Relaxed point defects in PdCrO2 (R-3m)

Each is one defect in a periodic cell, named by the atoms that it adds and removes. Nearby atoms may have rearranged, and its site needn't be the most stable one. Unless it was free, the lattice is the bulk crystal's, which may come from another functional.

One O vacancy (Cr24O47Pd24), relaxed in r2SCAN:
95
Lattice="5.8101 -6.7763 6.0675 -5.8101 -6.7763 6.0675 0 11.8807 -24.2449" pbc="T T T"
O -1.434 7.64 -20.195
O 1.47 7.643 -20.194
Pd -2.927 5.105 -18.173
Pd 2.894 5.105 -18.168
Pd -1.432 7.642 -18.185
Pd 1.47 7.643 -18.185
O -2.912 5.11 -16.178
O -0.02 5.102 -16.164
O 2.874 5.11 -16.171
Cr -4.403 4.263 -15.236
Cr 4.343 4.258 -15.204
Cr 0.022 6.793 -15.153
Cr -2.882 1.716 -15.141
Cr -1.477 4.252 -15.147
Cr 1.429 4.25 -15.147
O -1.432 0.863 -14.118
O 1.467 0.859 -14.119
O -2.965 3.427 -14.15
O -0.021 3.399 -14.127
O 2.918 3.412 -14.149
O -1.436 5.94 -14.135
O 1.472 5.938 -14.134
Pd -1.433 0.86 -12.106
Pd 1.472 0.863 -12.107
Pd -2.941 3.416 -12.133
Pd -0.019 3.401 -12.118
Pd 2.905 3.411 -12.132
Pd 0.002 -1.681 -11.763
O -4.343 0.871 -10.106
O -1.444 0.872 -10.11
O 1.481 0.875 -10.111
O 4.38 0.871 -10.106
O -0.017 3.403 -10.107
Cr -2.89 0.02 -9.088
Cr 0.019 0.003 -9.144
Cr 2.931 0.017 -9.089
Cr -1.475 2.553 -9.09
Cr 1.435 2.556 -9.091
O -0.019 -3.348 -8.114
O -1.41 -0.852 -8.12
O 1.446 -0.852 -8.119
O -2.926 1.704 -8.072
O -0.013 1.667 -8.087
O 2.891 1.702 -8.074
Pd -0.015 -3.358 -6.079
Pd -4.335 -0.835 -6.056
Pd -1.419 -0.84 -6.08
Pd 1.461 -0.841 -6.084
Pd 4.376 -0.836 -6.058
Pd -0.017 1.682 -6.068
O -0.017 -3.36 -4.057
O -1.429 -0.83 -4.058
O 1.472 -0.833 -4.061
O -0.02 1.7 -4.052
O -2.922 -3.368 -4.049
O 2.889 -3.371 -4.049
Cr -1.469 -4.214 -3.029
Cr 1.426 -4.214 -3.029
Cr -2.872 -1.683 -3.03
Cr 0.028 -1.664 -3.018
Cr 2.926 -1.684 -3.032
O -0.018 -5.07 -2.006
O -4.332 -2.538 -2.008
O -1.425 -2.532 -2.007
O 1.471 -2.532 -2.008
O 4.378 -2.54 -2.008
O -0.022 -0.007 -1.963
Pd -2.926 -5.078 0.007
Pd -0.019 -5.073 0.007
Pd 2.889 -5.074 0.01
Pd -1.428 -2.535 0.009
Pd 1.47 -2.539 0.006
O -1.431 -7.613 2.021
O 1.476 -7.611 2.022
O -2.935 -5.083 2.021
O -0.02 -5.08 2.019
O 2.896 -5.076 2.026
O -1.439 -2.552 2.006
O 1.474 -2.553 2.002
Cr 0.026 -8.462 3.041
Cr -1.482 -5.929 3.037
Cr 1.436 -5.927 3.039
Cr -2.888 -3.4 3.031
Cr 0.02 -3.394 3.027
Cr -4.403 -5.94 3.054
Cr 4.353 -5.936 3.057
O -2.932 -6.782 4.059
O -0.019 -6.777 4.056
O 2.892 -6.779 4.063
Pd -1.431 -9.317 6.071
Pd 1.474 -9.316 6.071
Pd -0.019 -6.779 6.066
O -1.434 -9.314 8.084
O 1.47 -9.316 8.084
Cr 0.021 -10.171 9.102
